Relaxed structures from a DFT study of one Cl2 molecule in fluorosilicate glass (SiOF) with 7% F (modelled as Si36F8O68)

They can include metastable forms, forms that only their symmetry keeps from distorting, and reference structures, such as a clean host or a free molecule. Many lattices were held, and may come from another functional. Learned potentials proposed many of the starting structures, and made any amorphous part.

A cell of the film with one added Cl2 (2 Cl, 8 F, 68 O and 36 Si atoms), relaxed in r2SCAN+rVV10:
114
Lattice="11.9523 0.2526 0.0195 0.2552 12.1574 0.1109 0.0205 0.1107 12.0461" pbc="T T T"
Si 3.597 1.25 0.127
O 8.901 10.129 0.178
F 4.394 6.958 0.357
Cl 1.598 5.582 0.58
Cl 0.66 3.84 0.714
O 1.081 8.78 0.662
Si 7.461 10.052 0.922
O 9.384 1.005 1.006
O 7.925 6.265 0.963
O 10.568 8.262 1.137
O 3.865 10.454 1.06
O 3.433 0.802 1.684
O 7.41 8.68 1.758
Si 11.926 8.825 1.842
O 7.258 11.26 1.977
Si 7.59 7.164 2.263
Si 3.409 11.435 2.28
O 11.515 10.263 2.473
Si 9.79 1.072 2.562
O 11.353 0.712 2.741
O 1.863 11.223 2.671
O 6.19 6.707 2.942
O 0.624 7.64 2.96
O 9.506 2.541 3.161
F 3.51 4.38 3.213
Si 0.351 11.21 3.203
O 8.761 7.066 3.371
Si 7.708 11.502 3.507
O 9.176 12.158 3.527
O 4.259 11.086 3.6
F 6.418 0.346 4.042
O 4.417 8.489 3.976
Si 5.444 7.262 4.266
O 7.719 10.128 4.35
O 11.075 6.277 4.371
O 9.031 4.713 4.503
Si 0.222 7.193 4.455
Si 9.085 3.121 4.603
Si 9.473 6.246 4.559
Si 4.009 4.559 4.698
Si 4.243 9.93 4.717
O 12.178 11.227 4.818
O 4.639 6.029 4.908
O 7.601 2.629 5.005
O 5.088 3.409 5.006
O 1.494 6.652 5.28
O 6.578 7.881 5.266
O 11.522 8.699 5.251
Si 6.911 9.441 5.583
O 2.886 9.945 5.576
O 10.108 2.614 5.74
O 2.765 4.41 5.713
O 5.481 10.187 5.732
Si 6.42 3.259 5.885
Si 11.676 10.158 5.92
O 9.122 6.896 5.993
F 6.86 4.714 6.369
Si 1.85 5.54 6.397
O 10.233 10.562 6.523
O 0.048 1.019 6.881
O 7.76 9.625 6.921
O 0.536 4.871 7.027
O 0.806 9.844 7.111
Si 2.386 10.217 7.086
Si 10.61 2.067 7.164
O 6.17 2.381 7.2
O 2.535 11.791 7.456
F 2.652 6.268 7.551
Si 9.24 6.971 7.594
Si 9.209 9.885 7.583
Si 1.355 0.859 7.818
F 2.232 2.174 7.753
O 9.511 1.117 7.863
O 9.768 8.436 8.043
O 3.251 9.327 8.113
O 10.915 3.312 8.158
Si 11.452 4.824 8.242
O 10.229 5.851 8.162
F 7.805 6.748 8.216
Si 6.57 2.295 8.753
O 9.022 10.881 8.83
Si 8.711 0.305 9.02
O 7.163 0.811 9.048
O 7.759 3.351 9.154
O 0.815 0.668 9.314
O 5.272 2.692 9.64
F 0.228 4.752 9.609
Si 3.305 8.948 9.683
O 4.077 7.545 9.899
O 1.761 8.893 10.181
O 9.385 0.526 10.464
O 4.077 10.112 10.496
O 8.548 5.398 10.649
Si 8.12 3.854 10.665
O 4.712 5.095 10.719
Si 0.854 0.568 10.918
O 6.502 7.065 10.899
O 11.169 9.575 10.933
Si 5.225 3.586 11.005
Si 4.935 6.678 10.952
O 9.032 7.899 11.09
O 9.353 3.028 11.271
Si 0.793 9.575 11.27
O 4.583 0.269 11.437
Si 7.996 6.7 11.413
O 1.085 11.158 11.412
O 2.167 1.296 11.472
Si 9.914 1.552 11.586
O 11.526 1.568 11.569
O 6.762 3.659 11.557
Si 9.928 9.023 11.829
Si 4.776 10.815 11.759
O 6.274 10.226 11.903
O 4.253 2.835 12.05

A cell of the film with one added Cl2 (2 Cl, 8 F, 68 O and 36 Si atoms), relaxed in r2SCAN+rVV10:
114
Lattice="11.9523 0.2526 0.0195 0.2552 12.1574 0.1109 0.0205 0.1107 12.0461" pbc="T T T"
Si 3.582 1.253 0.125
O 8.892 10.147 0.19
F 4.372 6.896 0.374
O 1.059 8.762 0.633
O 7.917 6.292 0.944
Si 7.448 10.066 0.924
O 9.38 1.058 0.991
O 10.55 8.242 1.097
O 3.868 10.445 1.064
O 3.403 0.796 1.678
O 7.401 8.698 1.769
Si 11.913 8.778 1.814
Cl 0.739 3.339 1.954
O 7.229 11.28 1.967
Si 7.597 7.178 2.257
Si 3.397 11.426 2.278
Si 9.794 1.079 2.546
O 11.514 10.194 2.494
O 11.337 0.645 2.695
O 1.855 11.185 2.66
O 0.604 7.545 2.897
O 6.212 6.707 2.956
O 9.562 2.539 3.186
Si 0.344 11.163 3.193
F 3.495 4.482 3.316
O 8.782 7.08 3.352
Si 7.68 11.542 3.493
O 9.15 12.187 3.503
O 4.247 11.097 3.603
Cl 0.874 2.919 3.884
F 6.385 0.389 4.013
O 4.449 8.5 3.967
Si 5.484 7.285 4.28
O 11.065 6.24 4.375
Si 0.232 7.138 4.414
O 7.708 10.182 4.356
O 8.991 4.716 4.472
Si 9.463 6.24 4.546
Si 9.102 3.128 4.61
Si 4.247 9.934 4.713
Si 4.059 4.609 4.784
O 12.18 11.209 4.813
O 7.629 2.599 5.009
O 5.132 3.435 5.002
O 4.709 6.069 4.982
O 1.51 6.572 5.214
O 11.576 8.664 5.215
O 6.618 7.923 5.263
Si 6.915 9.486 5.589
O 2.885 9.913 5.565
O 5.473 10.208 5.738
O 10.113 2.682 5.784
Si 6.453 3.241 5.889
O 2.887 4.462 5.883
Si 11.693 10.119 5.902
O 9.118 6.892 5.981
F 6.921 4.679 6.399
Si 1.854 5.566 6.429
O 10.248 10.514 6.503
O 0.052 1.037 6.875
O 7.759 9.667 6.931
O 0.547 4.852 7.031
O 0.814 9.812 7.102
Si 2.39 10.198 7.074
Si 10.618 2.086 7.185
O 6.168 2.357 7.194
O 2.529 11.778 7.419
F 2.525 6.417 7.582
Si 9.231 6.957 7.582
Si 9.219 9.88 7.583
F 2.242 2.156 7.745
Si 1.361 0.844 7.806
O 9.519 1.124 7.862
O 9.75 8.42 8.043
O 10.226 5.837 8.144
O 3.264 9.328 8.11
O 10.942 3.306 8.206
F 7.794 6.73 8.199
Si 11.46 4.827 8.251
Si 6.567 2.281 8.748
O 9.064 10.884 8.829
Si 8.721 0.307 9.018
O 7.169 0.8 9.038
O 7.749 3.349 9.142
O 0.837 0.627 9.304
O 5.271 2.673 9.64
F 0.229 4.792 9.618
Si 3.286 8.956 9.682
O 4.027 7.54 9.925
O 1.733 8.945 10.153
O 9.376 0.549 10.467
O 4.068 10.111 10.497
Si 8.108 3.876 10.644
O 8.523 5.425 10.624
O 4.69 5.081 10.694
Si 0.849 0.582 10.912
O 6.464 7.069 10.892
O 11.146 9.607 10.921
Si 5.219 3.58 10.997
Si 4.902 6.664 10.956
O 8.989 7.936 11.063
O 9.352 3.067 11.249
Si 0.772 9.6 11.264
O 4.561 0.267 11.435
Si 7.967 6.723 11.393
O 2.154 1.335 11.461
O 11.522 1.611 11.522
O 6.756 3.675 11.544
O 1.066 11.18 11.451
Si 9.913 1.592 11.569
Si 9.905 9.04 11.81
Si 4.769 10.813 11.758
O 6.268 10.229 11.896
O 4.259 2.831 12.054

A cell of the film with one added Cl2 (2 Cl, 8 F, 68 O and 36 Si atoms), relaxed in r2SCAN+rVV10:
114
Lattice="11.9523 0.2526 0.0195 0.2552 12.1574 0.1109 0.0205 0.1107 12.0461" pbc="T T T"
Si 3.584 1.236 0.085
O 8.921 10.131 0.172
F 4.368 6.89 0.353
O 1.071 8.743 0.636
O 7.928 6.283 0.946
Si 7.482 10.061 0.915
O 9.405 1.046 1.013
O 10.562 8.227 1.093
O 3.909 10.426 1.06
O 3.383 0.777 1.632
O 7.424 8.695 1.762
Si 11.918 8.776 1.813
O 7.281 11.278 1.959
Si 7.611 7.176 2.255
Si 3.401 11.412 2.254
O 11.507 10.199 2.476
Si 9.826 1.077 2.564
O 1.863 11.131 2.625
O 11.376 0.656 2.716
O 0.602 7.553 2.909
O 6.223 6.714 2.955
O 9.579 2.539 3.195
Si 0.36 11.15 3.184
F 3.443 4.497 3.397
O 8.793 7.076 3.352
Si 7.719 11.534 3.489
O 9.187 12.184 3.524
O 4.243 11.127 3.599
Cl 0.731 3.154 3.945
F 6.41 0.373 4.002
O 4.473 8.524 3.952
Si 5.496 7.302 4.275
O 7.74 10.173 4.348
Cl 2.06 1.771 4.433
O 11.073 6.221 4.369
Si 0.225 7.139 4.422
O 8.992 4.713 4.469
Si 9.467 6.234 4.548
Si 9.079 3.123 4.608
Si 4.265 9.954 4.702
Si 4.045 4.642 4.847
O 0.245 10.928 4.782
O 7.589 2.613 4.96
O 4.717 6.097 4.99
O 5.106 3.456 5.059
O 1.501 6.591 5.234
O 11.54 8.654 5.218
O 6.63 7.934 5.261
Si 6.934 9.495 5.583
O 2.908 9.923 5.56
O 5.497 10.231 5.72
O 10.048 2.667 5.809
Si 6.45 3.235 5.901
Si 11.696 10.109 5.902
O 2.904 4.531 5.979
O 9.126 6.882 5.984
F 6.939 4.657 6.432
Si 1.834 5.618 6.481
O 10.264 10.525 6.521
O 11.95 1.255 6.903
O 7.772 9.676 6.928
O 0.529 4.897 7.071
O 0.83 9.785 7.088
Si 2.399 10.2 7.066
Si 10.584 2.078 7.2
O 6.207 2.314 7.189
O 2.509 11.786 7.4
F 2.465 6.51 7.625
Si 9.22 6.955 7.586
Si 9.23 9.88 7.589
Si 1.317 0.83 7.8
F 2.175 2.158 7.78
O 9.486 1.126 7.894
O 9.755 8.416 8.039
O 3.282 9.347 8.106
O 10.939 3.302 8.205
O 10.189 5.823 8.166
F 7.776 6.753 8.193
Si 11.437 4.828 8.275
Si 6.577 2.256 8.752
O 9.065 10.869 8.846
Si 8.712 0.289 9.048
O 7.157 0.774 9.079
O 7.76 3.322 9.147
O 0.792 0.574 9.294
O 5.271 2.67 9.62
F 0.189 4.786 9.651
Si 3.308 8.949 9.672
O 4.051 7.531 9.898
O 1.759 8.931 10.154
O 9.377 0.525 10.492
O 4.097 10.093 10.495
Si 8.112 3.853 10.65
O 8.522 5.402 10.628
O 4.703 5.075 10.678
Si 0.845 0.556 10.901
Si 4.913 6.657 10.941
O 6.477 7.063 10.894
O 11.17 9.576 10.909
Si 5.221 3.57 10.98
O 9.007 7.911 11.056
O 9.355 3.046 11.261
Si 0.792 9.578 11.262
O 4.581 0.254 11.414
O 2.166 1.315 11.403
Si 7.978 6.707 11.393
O 11.532 1.59 11.535
O 6.754 3.651 11.54
O 1.079 11.159 11.459
Si 9.924 1.575 11.585
Si 4.799 10.802 11.75
Si 9.927 9.017 11.797
O 6.303 10.231 11.887
O 4.253 2.819 12.029

A cell of the film with one added Cl2 (2 Cl, 8 F, 68 O and 36 Si atoms), relaxed in r2SCAN+rVV10:
114
Lattice="11.9523 0.2526 0.0195 0.2552 12.1574 0.1109 0.0205 0.1107 12.0461" pbc="T T T"
Si 3.641 1.234 0.079
O 8.931 10.122 0.112
F 4.438 6.932 0.302
Cl 1.599 5.588 0.48
Cl 0.627 3.863 0.595
O 1.111 8.789 0.598
O 9.431 0.994 0.944
O 7.961 6.255 0.895
Si 7.496 10.039 0.865
O 3.895 10.437 1.007
O 10.601 8.258 1.069
O 3.474 0.786 1.635
O 7.457 8.669 1.704
Si 11.957 8.821 1.776
O 7.293 11.249 1.917
Si 7.632 7.15 2.2
Si 3.443 11.418 2.228
O 11.543 10.254 2.417
Si 9.829 1.063 2.502
O 1.896 11.21 2.617
O 11.39 0.7 2.694
O 6.233 6.693 2.88
O 0.656 7.631 2.889
O 9.545 2.534 3.096
F 3.554 4.367 3.164
Si 0.385 11.196 3.152
O 8.804 7.044 3.305
Si 7.741 11.495 3.447
O 4.293 11.066 3.547
O 9.207 12.154 3.465
O 4.459 8.467 3.921
F 6.448 0.337 3.98
Si 5.492 7.245 4.209
O 11.116 6.259 4.301
O 7.757 10.124 4.294
Si 0.264 7.175 4.384
Si 9.125 3.104 4.543
O 9.069 4.697 4.453
Si 9.515 6.229 4.496
Si 4.059 4.541 4.648
Si 4.281 9.908 4.662
O 0.265 10.953 4.746
O 7.643 2.606 4.945
O 4.698 6.007 4.855
O 5.131 3.385 4.952
O 1.541 6.624 5.193
O 6.626 7.869 5.203
O 11.571 8.675 5.195
Si 6.952 9.43 5.525
O 2.923 9.92 5.52
O 10.15 2.589 5.674
O 2.819 4.397 5.668
O 5.518 10.168 5.676
Si 6.463 3.231 5.831
O 9.167 6.887 5.928
Si 11.718 10.134 5.867
F 6.906 4.682 6.323
Si 1.88 5.523 6.326
O 10.276 10.533 6.471
O 0.074 0.978 6.822
O 0.555 4.849 6.93
O 7.798 9.614 6.864
Si 2.427 10.197 7.031
Si 10.643 2.04 7.1
O 6.215 2.347 7.143
O 0.848 9.822 7.058
O 2.573 11.771 7.399
F 2.649 6.264 7.493
Si 9.275 6.948 7.53
Si 9.247 9.864 7.53
F 2.262 2.162 7.635
Si 1.394 0.845 7.745
O 9.537 1.099 7.798
O 9.797 8.411 7.992
O 10.955 3.287 8.09
O 10.261 5.823 8.095
F 7.836 6.723 8.144
O 3.295 9.309 8.058
Si 11.489 4.801 8.16
Si 6.61 2.271 8.698
O 9.065 10.861 8.778
Si 8.75 0.286 8.964
O 7.203 0.789 9.003
O 7.799 3.331 9.092
O 0.877 0.69 9.253
F 0.285 4.737 9.515
O 5.313 2.673 9.584
Si 3.338 8.93 9.627
O 4.104 7.523 9.847
O 1.792 8.88 10.118
O 9.436 0.515 10.402
O 4.108 10.093 10.445
Si 8.162 3.842 10.6
O 8.588 5.387 10.581
O 4.748 5.074 10.659
O 6.537 7.048 10.831
Si 0.901 0.57 10.854
Si 5.268 3.568 10.948
Si 4.971 6.657 10.893
O 11.2 9.573 10.865
O 9.064 7.892 11.023
O 9.395 3.018 11.209
Si 0.825 9.573 11.201
Si 8.032 6.688 11.345
O 1.122 11.155 11.331
O 4.62 0.249 11.386
O 2.211 1.292 11.424
Si 9.959 1.544 11.523
O 11.571 1.567 11.507
O 6.806 3.648 11.495
Si 4.808 10.795 11.707
Si 9.96 9.018 11.761
O 6.303 10.202 11.852
O 4.307 2.816 12.002

A cell of the film with one added Cl2 (2 Cl, 8 F, 68 O and 36 Si atoms), relaxed in r2SCAN+rVV10:
114
Lattice="11.9523 0.2526 0.0195 0.2552 12.1574 0.1109 0.0205 0.1107 12.0461" pbc="T T T"
O 4.419 2.477 0.133
O 8.756 10.172 0.13
O 6.127 9.744 0.165
Si 3.702 1.043 0.258
F 4.517 6.993 0.483
O 0.888 9.412 0.595
O 7.698 6.313 0.894
O 9.534 1.03 0.978
O 10.557 8.449 1.046
Si 7.447 9.961 1.07
O 3.77 10.307 1.328
O 3.472 0.698 1.826
Si 11.835 9.149 1.765
O 7.732 8.671 2.006
O 7.186 11.232 2.031
Si 7.45 7.101 2.276
Si 3.336 11.38 2.475
Si 9.786 1.173 2.559
O 11.327 10.429 2.621
O 0.654 7.904 2.749
O 5.933 6.944 2.81
O 1.768 11.251 2.807
O 11.321 0.831 2.933
O 9.464 2.673 3.078
F 3.661 4.355 3.245
O 8.38 6.472 3.422
Si 0.268 11.3 3.371
Si 7.634 11.626 3.532
O 9.084 12.311 3.487
O 4.143 11.105 3.836
O 10.879 6.609 3.947
F 6.32 0.499 3.976
Si 0.201 7.294 4.17
O 4.25 8.508 4.179
Si 5.373 7.346 4.268
O 7.672 10.329 4.481
Si 9.207 3.05 4.63
Si 9.466 6.164 4.552
Si 4.086 4.572 4.749
O 1.401 6.395 4.735
O 9.534 4.595 4.896
O 4.748 6.029 4.936
Si 4.157 9.939 4.938
O 7.671 2.733 5.006
O 12.164 11.257 4.975
O 5.136 3.42 5.136
O 6.594 7.974 5.158
O 11.757 8.68 5.265
O 10.159 2.131 5.555
Si 6.89 9.502 5.634
O 2.79 4.481 5.702
O 2.831 9.95 5.828
O 9.175 6.956 5.933
O 5.442 10.179 5.893
Si 6.506 3.288 5.954
Si 11.723 10.104 6.021
Si 1.701 5.592 6.094
F 6.986 4.744 6.404
O 10.231 10.413 6.558
O 0.386 4.913 6.727
O 0.027 0.731 7.021
F 2.297 1.983 7.017
O 7.749 9.565 6.978
Si 10.608 1.838 7.068
F 2.237 6.688 7.11
O 6.309 2.374 7.257
O 0.756 9.793 7.295
Si 2.345 10.123 7.352
Si 9.202 6.916 7.545
Si 9.2 9.801 7.643
Si 1.454 0.877 7.761
O 9.467 1.02 7.847
O 10.875 3.235 7.836
O 2.533 11.659 7.828
Si 11.387 4.743 7.979
Cl 4.706 5.138 8.055
O 10.143 5.74 8.084
F 7.743 6.684 8.108
O 9.725 8.34 8.111
O 3.216 9.181 8.325
Si 6.655 2.268 8.824
Cl 3.014 4.429 8.802
O 9.029 10.81 8.887
O 7.2 0.768 9.131
O 7.847 3.321 9.208
Si 8.989 12.397 9.172
O 1.197 1.356 9.274
F 0.243 4.58 9.317
O 5.38 2.643 9.755
Si 3.175 8.732 9.878
O 3.872 7.287 10.081
O 1.598 8.716 10.27
O 9.482 0.533 10.458
Si 0.992 0.709 10.741
Si 8.22 3.836 10.708
O 8.543 5.406 10.679
O 6.436 7.026 10.748
O 1.034 11.265 10.668
O 11.013 9.687 10.791
O 3.95 9.819 10.791
O 4.8 4.963 11.109
Si 4.919 6.572 11.085
O 8.949 7.928 11.085
Si 0.64 9.745 11.06
O 9.52 3.066 11.248
Si 5.362 3.446 11.181
Si 7.91 6.72 11.356
O 11.655 1.583 11.494
O 2.272 1.114 11.606
Si 10.048 1.574 11.552
O 6.923 3.525 11.655
Si 9.826 9.113 11.747
O 4.878 12.131 11.736
Si 4.692 10.536 12.021
